Relaxed structures: amorphous Sb32Ge9Se59

A learned potential made each cell by melting and quenching, and DFT then relaxed it at 0 K.

A cell of the glass, with its volume free (9 Ge, 32 Sb and 59 Se atoms), relaxed in r2SCAN+rVV10:
100
Lattice="14.6116 0 0 0 14.6116 0 0 0 14.6116" pbc="T T T"
Se 10.279 0.352 0.033
Se 11.365 7.948 0.023
Ge 3.437 3.477 0.16
Sb 4.074 13.893 0.231
Se 0.264 8.882 0.344
Sb 6.704 12.543 0.317
Sb 12.314 1.852 0.733
Se 2.246 12.349 1.34
Sb 6.25 4.881 1.498
Ge 13.117 7.869 1.623
Se 9.988 11.545 1.924
Se 8.148 3.081 2.029
Ge 6.685 8.729 2.014
Se 7.08 14.294 2.229
Se 4.637 7.613 2.254
Se 4.228 3.317 2.382
Se 13.531 5.656 2.351
Sb 10.267 4.614 2.598
Sb 9.623 14.048 2.57
Se 0.857 2.755 2.652
Sb 12.43 11.564 2.823
Sb 1.561 5.334 2.901
Se 6.433 10.853 2.929
Se 11.437 2.358 3.129
Se 8.548 7.533 3.104
Sb 3.524 9.895 3.429
Se 1.318 8.332 3.524
Se 12.442 9.083 3.557
Se 3.804 14.391 4.388
Se 0.036 14.416 4.872
Se 7.335 1.513 4.992
Sb 1.046 2.246 5.144
Se 5.92 5.272 5.08
Ge 8.056 6.322 5.109
Se 9.75 4.694 5.23
Se 12.124 12.387 5.285
Se 8.375 12.815 5.261
Sb 5.414 9.119 5.439
Se 13.314 3.272 5.592
Se 2.033 5.286 5.581
Se 1.786 11.083 5.631
Ge 2.027 13.447 5.663
Sb 10.304 8.84 5.907
Sb 12.88 6.632 6.006
Sb 0.971 7.649 5.986
Ge 6.495 3.299 6.312
Ge 10.127 11.534 6.289
Se 10.953 1.15 6.399
Sb 5.002 0.078 6.687
Se 5.519 11.415 6.736
Sb 8.614 0.209 6.969
Se 8.141 7.776 7.082
Se 4.46 2.622 7.281
Se 3.949 8.231 7.447
Sb 14.025 4.583 7.701
Se 12.125 8.554 7.712
Sb 3.298 10.721 7.926
Se 2.691 14.031 7.889
Se 8.213 3.452 7.955
Sb 13.697 13.042 8.193
Se 14.11 1.075 8.323
Se 10.252 12.246 8.577
Sb 11.561 1.58 8.908
Se 11.813 4.17 9.03
Sb 7.948 11.093 9.397
Sb 8.981 6.151 9.565
Se 6.417 13.198 9.696
Se 6.363 5.937 9.865
Sb 6.745 3.383 10.122
Sb 0.691 6.919 10.068
Se 5.053 9.843 10.479
Se 1.141 9.466 10.591
Se 14.23 12.572 10.695
Sb 0.641 0.982 10.77
Se 1.249 3.574 10.796
Se 3.051 6.361 11.004
Se 9.143 3.713 11.111
Se 9.066 8.071 11.34
Sb 8.26 14.028 11.345
Ge 3.234 8.68 11.462
Se 8.76 11.525 11.866
Se 12.978 1.425 11.951
Se 13.584 6.431 11.988
Sb 12.335 13.471 12.286
Se 3.359 13.042 12.456
Ge 5.133 11.066 12.686
Sb 7.011 7.304 12.792
Sb 13.151 8.81 12.969
Se 6.74 0.141 13.268
Sb 0.367 3.717 13.264
Se 5.488 4.033 13.697
Se 3.623 9.304 13.691
Sb 1.296 11.652 13.667
Sb 8.81 3.106 13.882
Se 2.029 1.736 13.994
Se 11.265 3.975 14.246
Se 8.5 5.761 14.293
Se 13.868 13.233 14.339
Se 2.04 5.391 14.395
Se 7.698 9.186 14.517

A cell of the glass, with its volume free (9 Ge, 32 Sb and 59 Se atoms), relaxed in r2SCAN+rVV10:
100
Lattice="14.4698 0 0 0 14.4698 0 0 0 14.4698" pbc="T T T"
Ge 1.518 3.231 0.169
Ge 4.706 6.315 0.425
Se 4.597 10.687 0.476
Sb 2.359 12.047 0.493
Se 13.888 4.154 0.613
Ge 8.539 5.326 0.654
Se 8.455 9.303 0.745
Se 11.719 7.021 0.775
Ge 5.976 12.565 1.01
Sb 13.442 10.253 1.239
Se 7.037 3.306 1.292
Se 4.631 0.012 1.395
Sb 9.56 11.575 1.538
Se 13.386 12.825 1.668
Se 3.14 3.292 1.92
Sb 12.055 1.944 1.961
Se 1.628 7.023 2.515
Se 5.429 8.27 2.466
Se 9.818 0.553 2.654
Se 7.311 12.162 2.9
Se 8.561 5.988 3.245
Se 2.102 10.721 3.206
Ge 2.254 4.92 3.416
Sb 13.315 5.607 3.38
Se 11.334 3.873 3.513
Sb 10.766 9.706 3.494
Sb 8.348 3.122 3.626
Se 1.656 14.41 3.682
Sb 3.383 8.526 4.141
Sb 14.114 12.845 4.219
Sb 3.479 12.668 4.422
Sb 6.776 7.366 4.542
Se 0.444 3.946 4.573
Se 6.141 2.194 4.671
Se 4.172 5.414 4.708
Se 12.796 0.518 5.04
Sb 8.317 9.781 5.013
Sb 10.342 14.167 5.116
Se 12.486 7.01 5.501
Se 5.166 10.238 5.549
Se 11.578 11.246 5.473
Se 3.092 1.859 6.251
Se 6.655 13.375 6.324
Ge 7.227 1.176 6.544
Se 9.515 1.848 6.492
Sb 13.761 10.151 6.589
Se 2.319 12.449 6.748
Sb 9.66 6.205 6.839
Se 12.458 3.471 7.011
Sb 4.212 4.09 7.013
Se 2.38 8.402 7.165
Se 9.264 8.751 7.191
Sb 13.242 5.868 7.735
Se 7.383 5.37 7.819
Sb 3.824 10.501 7.757
Se 1.985 4.919 8.111
Sb 4.192 0.378 8.24
Se 9.642 12.904 8.427
Sb 1.039 2.525 8.53
Sb 7.336 11.724 8.495
Se 6.286 2.043 8.558
Se 12.75 9.463 8.89
Se 11.045 6.393 9.034
Se 12.566 0.368 9.164
Ge 12.186 2.719 9.257
Sb 14.177 11.587 9.288
Sb 1.451 7.906 9.554
Se 5.747 8.52 9.863
Se 2.87 1.592 10.167
Sb 7.16 6.286 10.212
Se 6.119 13.341 10.188
Se 1.841 10.377 10.339
Sb 8.785 1.06 10.448
Se 10.203 3.266 10.422
Se 14.006 3.649 10.473
Se 4.87 5.082 10.542
Sb 10.496 11.746 10.607
Ge 3.893 7.257 10.699
Se 8.338 10.401 10.89
Sb 12.801 0.414 11.818
Se 13.994 7.385 12.019
Se 10.193 7.568 11.996
Sb 5.679 11.472 12.022
Se 13.908 12.703 12.149
Se 7.383 2.406 12.215
Se 10.231 13.969 12.201
Se 3.288 12.904 12.388
Se 2.418 4.474 12.824
Sb 12.021 5.869 12.883
Se 3.524 7.938 13.05
Sb 3.921 0.747 13.38
Se 7.275 12.854 13.532
Se 6.837 6.516 13.807
Sb 1.268 6.623 13.818
Se 11.706 10.616 13.779
Se 1.377 0.977 13.935
Se 0.959 10.097 13.997
Ge 10.411 8.637 14.078
Se 10.752 2.655 14.22
Sb 8.452 1.453 14.391

A cell of the glass, with its volume free (9 Ge, 32 Sb and 59 Se atoms), relaxed in r2SCAN+rVV10:
100
Lattice="14.4497 0 0 0 14.4497 0 0 0 14.4497" pbc="T T T"
Se 14.305 13.634 0.318
Sb 2.336 9.374 0.462
Se 4.592 3.428 0.573
Sb 12.478 4.021 0.576
Sb 12.691 10.095 0.754
Sb 9.599 4.056 1.164
Se 12.095 7.589 1.196
Se 8.216 8.318 1.408
Sb 12.37 0.206 1.818
Sb 5.78 7.162 1.751
Se 9.857 11.876 1.805
Sb 4.082 13.01 2.018
Se 2.554 0.811 2.18
Se 9.327 1.703 2.278
Se 6.34 14.198 2.344
Se 13.387 2.46 2.509
Sb 7.596 10.625 2.616
Se 0.476 11.481 2.802
Se 1.314 7.747 2.926
Sb 4.383 2.846 3.13
Sb 13.367 6.828 3.332
Se 4.922 8.977 3.315
Se 9.949 5.077 3.61
Se 6.132 5.2 3.569
Se 2.322 4.329 3.809
Sb 13.868 13.538 4.086
Ge 9.481 2.866 4.319
Se 4.064 12.267 4.494
Sb 0.862 9.699 4.708
Se 8.787 9.79 4.746
Se 11.478 12.779 4.731
Se 12.857 8.874 4.881
Sb 5.829 14.217 4.972
Sb 4.427 6.398 5.187
Se 2.74 1.086 5.524
Se 7.42 2.562 5.507
Se 11.216 1.903 5.658
Se 8.098 13.184 5.82
Sb 6.529 9.815 6.114
Se 13.291 4.947 6.241
Sb 2.103 3.457 6.326
Se 6.454 7.267 6.681
Se 4.551 4.337 6.909
Se 14.39 11.767 6.931
Ge 12.065 12.189 6.926
Ge 11.352 3.833 7.029
Se 1.313 7.039 7.049
Se 9.498 5.253 7.1
Sb 8.46 0.876 7.24
Se 14.148 1.314 7.653
Se 3.501 9.961 7.661
Se 11.127 10.087 7.679
Se 4.918 13.224 7.808
Sb 2.034 14.336 7.767
Sb 13.599 9.58 8.548
Se 7.673 10.423 8.478
Sb 14.185 5.535 8.604
Se 11.214 13.636 8.612
Ge 2.899 7.856 8.655
Sb 6.12 0.779 8.996
Se 2.882 1.804 9.339
Se 11.677 3.308 9.341
Sb 4.886 6.153 9.303
Se 12.253 7.14 9.388
Sb 7.762 8.091 9.668
Sb 4.64 11.241 9.672
Sb 9.878 5.179 9.769
Se 7.806 3.37 9.93
Sb 0.387 2.263 9.951
Sb 10.674 11.556 10.127
Se 2.26 12.232 10.221
Se 7.568 13.665 10.514
Se 1.703 8.545 10.621
Se 13.152 10.963 10.672
Se 5.434 8.389 10.829
Se 3.23 4.884 10.909
Se 14.161 0.007 11.088
Sb 9.327 0.947 11.327
Ge 1.937 6.583 11.964
Ge 12.609 7.188 12.065
Sb 6.542 3.407 12.221
Se 14.339 5.463 12.23
Sb 9.062 7.581 12.403
Se 11.028 5.321 12.555
Se 10.68 13.366 12.556
Sb 2.352 12.695 12.745
Se 7.096 5.809 13.015
Se 4.365 14.431 13.15
Ge 14.136 0.96 13.237
Se 10.881 9.872 13.187
Se 3.915 10.695 13.181
Se 12.056 2.072 13.335
Se 1.349 2.68 13.448
Se 8.165 1.786 13.503
Se 0.207 9.699 13.465
Se 7.214 11.53 13.477
Sb 6.74 8.947 13.562
Ge 9.523 11.698 13.921
Se 3.098 7.048 13.997
Ge 3.192 1.58 14.438

A cell of the glass, with its volume free (9 Ge, 32 Sb and 59 Se atoms), relaxed in r2SCAN+rVV10:
100
Lattice="14.4763 0 0 0 14.4763 0 0 0 14.4763" pbc="T T T"
Sb 14.091 9.265 0.011
Se 9.706 8.773 0.152
Se 6.699 6.237 0.528
Se 7.918 2.353 0.767
Sb 2.989 10.683 0.815
Sb 10.524 2.658 0.978
Se 10.034 13.666 1.075
Sb 5.058 1.526 1.229
Se 10.28 5.264 1.518
Se 2.411 1.44 1.648
Se 14.322 7.207 1.627
Se 5.701 13.505 1.641
Se 3.519 8.301 1.771
Se 0.51 10.964 1.778
Sb 1.961 4.071 1.873
Sb 7.263 8.628 2.191
Se 4.375 4.699 2.525
Se 13.522 14.35 2.72
Sb 8.062 13.888 2.843
Ge 11.535 13.093 2.862
Se 11.783 10.718 2.96
Sb 7.875 3.643 3.088
Sb 1.401 8.495 3.326
Se 7.737 11.272 3.371
Se 10.059 2.359 3.678
Se 13.218 4.695 3.798
Se 9.151 7.662 3.806
Se 3.569 11.386 3.932
Se 6.166 1.842 4.185
Se 5.56 7.983 4.209
Sb 2.855 13.828 4.588
Se 1.99 2.474 4.819
Sb 9.929 10.8 4.818
Sb 4.314 3.665 4.928
Se 2.152 6.389 4.854
Sb 0.038 13.091 4.902
Se 10.403 13.423 4.959
Se 13.204 8.096 5.314
Ge 14.404 5.99 5.406
Ge 7.443 7.418 5.472
Ge 3.362 9.67 5.746
Sb 12.177 3.575 5.905
Se 6.965 5.085 6.052
Se 10.572 5.619 6.209
Se 13.84 0.496 6.602
Sb 6.874 12.932 6.593
Se 1.443 10.748 7.045
Se 9.256 2.043 7.142
Ge 13.922 9.501 7.106
Se 12.276 11.186 7.125
Se 5.053 11.067 7.205
Sb 1.5 1.87 7.34
Ge 8.903 4.376 7.27
Sb 5.499 0.939 7.387
Se 14.043 4.827 7.398
Se 8.228 8.422 7.453
Sb 3.014 13.889 7.518
Se 3.641 4.325 8.111
Se 8.241 12.534 8.71
Se 4.245 8.023 8.95
Sb 6.334 9.573 8.982
Sb 5.621 5.792 9.074
Sb 11.511 7.185 9.323
Se 13.866 8.478 9.3
Se 11.379 13.715 9.364
Se 8.742 4.665 9.637
Se 6.358 1.26 9.828
Sb 9.558 2.177 9.782
Se 12.19 3.014 9.785
Sb 12.221 11.032 9.862
Sb 13.792 0.254 9.977
Se 10.09 9.236 10.036
Ge 3.027 3.923 10.388
Se 0.407 12.29 10.382
Ge 6.751 13.451 10.387
Se 2.555 1.619 10.509
Se 1.244 5.472 10.517
Se 4.668 12.372 10.591
Se 5.058 4.681 11.418
Se 7.364 7.616 11.47
Se 11.977 6.529 11.823
Ge 11.897 4.126 11.891
Sb 10.391 13.964 11.875
Se 7.727 13.324 12.539
Se 13.39 0.474 12.596
Sb 8.416 9.855 12.593
Se 11.302 11.666 12.573
Se 9.817 3.397 12.666
Sb 14.162 12.453 12.934
Sb 0.597 5.861 13.004
Se 4.681 1.143 13.066
Sb 5.336 7.598 13.146
Se 1.853 9.546 13.134
Sb 1.925 1.419 13.22
Sb 4.962 12.913 13.184
Se 13.592 3.73 13.507
Se 2.091 13.343 13.632
Se 2.735 4.701 13.929
Sb 9.146 6.248 13.854
Se 6.05 10.015 13.93

A cell of the glass, with its volume free (9 Ge, 32 Sb and 59 Se atoms), relaxed in r2SCAN+rVV10:
100
Lattice="14.5237 0 0 0 14.5237 0 0 0 14.5237" pbc="T T T"
Sb 10.289 7.128 0.057
Se 12.861 7.539 0.248
Sb 7.697 10.443 0.227
Se 13.828 3.869 0.303
Se 12.389 0.083 0.445
Se 3.262 4.723 0.374
Se 8.416 1.527 0.463
Ge 7.632 13.878 0.857
Se 10.189 4.851 1.228
Sb 5.64 3.977 1.316
Se 9.254 12.217 1.411
Se 1.235 0.874 1.587
Sb 1.11 12.2 1.555
Ge 4.558 7.893 1.699
Se 6.531 6.358 1.848
Se 1.245 9.49 1.863
Sb 13.35 1.947 2.049
Se 5.753 10.21 2.017
Se 9.723 8.712 2.089
Se 5.798 14.123 2.349
Se 12.845 11.652 2.851
Se 8.27 2.754 3.346
Sb 13.576 9.179 3.277
Se 4.546 3.059 3.548
Ge 6.334 1.453 3.743
Se 2.435 12.688 3.684
Se 0.826 3.649 3.9
Se 10.236 14.377 3.884
Sb 9.56 7 4.04
Sb 1.852 1.124 4.146
Sb 7.361 10.719 4.248
Se 2.846 6.466 4.338
Sb 2.81 9.084 4.612
Sb 10.767 11.912 4.578
Se 11.498 3.466 4.813
Se 13.977 0.498 4.909
Sb 6.923 7.868 4.853
Se 5.145 11.549 5.338
Se 0.364 9.391 5.54
Sb 14.496 12.456 5.458
Ge 13.708 3.915 5.578
Se 10.979 8.523 5.648
Se 6.697 0.743 5.957
Sb 10.866 1.208 5.99
Sb 8.366 2.771 6.007
Se 13.823 6.162 6.238
Sb 4.335 6.195 6.478
Se 12.124 12.167 6.719
Se 8.467 11.381 6.873
Se 3.469 8.617 7.185
Ge 9.393 9.221 7.287
Se 2.872 4.237 7.445
Se 7.638 7.657 7.373
Sb 3.394 14.107 7.425
Se 14.101 2.807 7.69
Sb 5.834 10.617 7.656
Se 1.128 12.929 7.88
Sb 14.375 5.286 8.643
Se 6.533 3.217 8.661
Se 9.192 0.199 8.844
Se 4.947 12.701 8.915
Se 10.642 9.076 9.282
Se 14.11 9.391 9.321
Sb 11.356 3.031 9.464
Se 3.425 1.019 9.616
Se 4.816 6.553 9.594
Sb 4.061 3.891 9.765
Se 12.023 5.511 9.785
Sb 1.77 8.085 9.908
Ge 7.874 1.841 10.022
Se 12.257 12.692 10.002
Sb 0.679 1.301 10.21
Sb 7.221 5.846 10.399
Se 7.482 11.319 10.398
Sb 0.096 11.634 10.623
Ge 8.721 13.353 10.81
Ge 9.004 9.581 10.913
Se 3.059 10.152 10.929
Se 9.325 3.396 11.147
Se 1.375 3.645 11.167
Se 12.714 1.956 11.376
Se 7.014 0.325 11.62
Se 7.658 7.978 11.961
Sb 11.026 12.765 12.245
Se 0.892 7.127 12.252
Sb 13.086 8.393 12.318
Sb 3.428 13.72 12.288
Se 6.232 4.664 12.503
Se 0.898 14.427 12.512
Ge 4.017 5.874 12.635
Se 10.365 10.265 12.74
Se 14.02 10.736 13.064
Se 4.29 1.36 13.426
Sb 2.349 9.495 13.371
Sb 10.623 1.275 13.497
Sb 11.568 4.029 13.608
Se 6.664 12.599 13.607
Sb 1.948 2.531 13.731
Se 4.709 8.129 13.685
Se 3.26 11.938 14.402

A cell of the glass, with its volume free (9 Ge, 32 Sb and 59 Se atoms), relaxed in r2SCAN+rVV10:
100
Lattice="14.4941 0 0 0 14.4941 0 0 0 14.4941" pbc="T T T"
Se 13.863 4.867 0.073
Se 6.072 1.771 0.165
Sb 3.672 7.933 0.177
Se 1.551 12.75 0.197
Sb 7.178 13.877 0.32
Sb 8.731 3.958 0.515
Se 11.858 9.544 0.498
Se 10.388 12.7 0.821
Sb 13.346 12.671 0.92
Sb 3.499 0.143 0.967
Se 10.82 5.355 1.572
Sb 1.17 2.853 1.831
Se 5.841 7.465 1.777
Se 3.186 10.456 1.833
Sb 9.35 0.405 2.01
Se 4.707 4.088 2.002
Se 2.021 6.887 2.067
Sb 13.096 7.959 2.102
Sb 5.898 10.332 2.22
Sb 12.98 1.797 2.264
Se 5.571 13.212 2.313
Se 8.728 9.464 2.392
Sb 10.861 10.914 2.834
Se 8.504 3.207 3.013
Se 2.394 0.993 3.169
Ge 2.03 8.961 3.243
Se 13.425 13.919 3.223
Se 14.367 9.911 3.362
Sb 9.525 6.464 3.58
Sb 4.513 6.034 3.693
Sb 6.005 2.716 3.784
Se 11.528 8.123 4.16
Se 13.269 3.16 4.537
Se 9.844 12.196 5.201
Sb 10.706 0.118 5.323
Se 6.184 4.756 5.343
Sb 6.732 13.115 5.311
Se 2.734 3.402 5.439
Se 2.915 8.655 5.434
Se 5.445 10.792 5.369
Sb 3.149 12.108 5.469
Se 4.411 14.369 5.625
Se 10.345 5.17 5.759
Se 8.439 1.397 5.958
Ge 0.56 2.523 5.964
Sb 1.007 6.941 6.066
Se 0.55 0.132 6.159
Se 7.598 8.019 6.53
Ge 9.559 6.875 7.166
Sb 2.506 4.939 7.57
Se 10.998 8.764 7.643
Se 0.119 3.889 7.887
Se 0.209 8.594 7.906
Se 7.229 12.775 7.931
Ge 11.305 0.049 8.067
Ge 7.759 0.57 8.101
Se 2.639 11.809 8.052
Se 5.845 1.902 8.585
Se 11.713 12.211 8.593
Se 5.752 5.83 8.665
Sb 12.717 7.09 8.731
Se 5.187 9.578 8.739
Sb 4.235 13.82 8.727
Sb 0.431 14.051 8.717
Ge 7.038 8.019 8.95
Se 12.988 1.331 9.192
Sb 7.597 3.961 9.177
Se 9.735 5.91 9.343
Se 9.605 0.945 9.538
Se 2.342 1.036 9.613
Se 2.566 7.112 10.164
Sb 9.636 8.556 10.39
Ge 4.114 8.828 10.701
Se 0.245 5.051 11.065
Sb 4.509 5.403 11.099
Se 12.356 8.23 11.078
Sb 5.461 12.447 11.097
Sb 11.464 12.708 11.117
Sb 0.56 9.548 11.263
Se 9.364 11.206 11.399
Se 7.27 14.388 11.584
Se 7.185 4.02 11.717
Se 3.052 10.588 11.859
Sb 5.442 1.656 12.039
Se 5.628 7.573 12.094
Se 13.716 11.641 12.186
Se 10.787 4.601 12.265
Sb 13.082 3.48 12.472
Se 3.947 13.892 12.641
Sb 0.869 14.367 12.769
Se 8.975 7.56 12.954
Ge 0.937 5.974 13.127
Ge 11.388 6.81 13.4
Se 0.64 8.309 13.617
Se 3.139 5.347 13.769
Se 12.996 0.305 13.936
Se 1.971 2.075 13.899
Se 6.295 10.426 14.062
Sb 8.942 10.022 14.158
Se 10.016 1.807 14.373
